Relaxed crystal structures

RbVF4 (Cmcm), relaxed in r2SCAN+U:
{"group": "Cmcm", "cell": {"a": 3.935, "b": 12.792, "c": 7.833}, "sites": [["Rb", "4c", 0, 0.2678, 0.25], ["V", "4a", 0, 0, 0], ["F", "4b", 0, 0.5, 0], ["F", "4c", 0, 0.0326, 0.25], ["F", "8f", 0, 0.1449, 0.5446]]}

VSiF6 (P312), relaxed in r2SCAN+U:
{"group": "P312", "cell": {"a": 4.739, "c": 4.481}, "sites": [["Si", "1a", 0, 0, 0], ["V", "1d", "1/3", "2/3", 0.5], ["F", "6l", 0.2914, 0.2919, 0.2188]]}

Rb2MgVF6 (Fm-3m), relaxed in r2SCAN+U:
{"group": "Fm-3m", "cell": {"a": 8.236}, "sites": [["V", "4a", 0, 0, 0], ["Mg", "4b", 0.5, 0.5, 0.5], ["Rb", "8c", 0.25, 0.25, 0.25], ["F", "24e", 0.2558, 0, 0]]}

BeVF4 (Cmcm), relaxed in r2SCAN+U:
{"group": "Cmcm", "cell": {"a": 5.349, "b": 7.9, "c": 6.487}, "sites": [["V", "4a", 0, 0, 0], ["Be", "4c", 0, 0.3587, 0.25], ["F", "8f", 0, 0.2555, 0.0532], ["F", "8g", 0.2443, 0.4737, 0.25]]}

CsVF3 (Pm-3m), relaxed in r2SCAN+U:
{"group": "Pm-3m", "cell": {"a": 4.282}, "sites": [["Cs", "1b", 0.5, 0.5, 0.5], ["V", "1a", 0, 0, 0], ["F", "3d", 0.5, 0, 0]]}

V(BF4)F (I-4), relaxed in r2SCAN+U:
{"group": "I-4", "cell": {"a": 6.365, "c": 4.014}, "sites": [["V", "2a", 0, 0, 0], ["F", "2b", 0, 0, 0.5], ["B", "2c", 0, 0.5, 0.25], ["F", "8g", 0.0574, 0.3308, 0.0455]]}
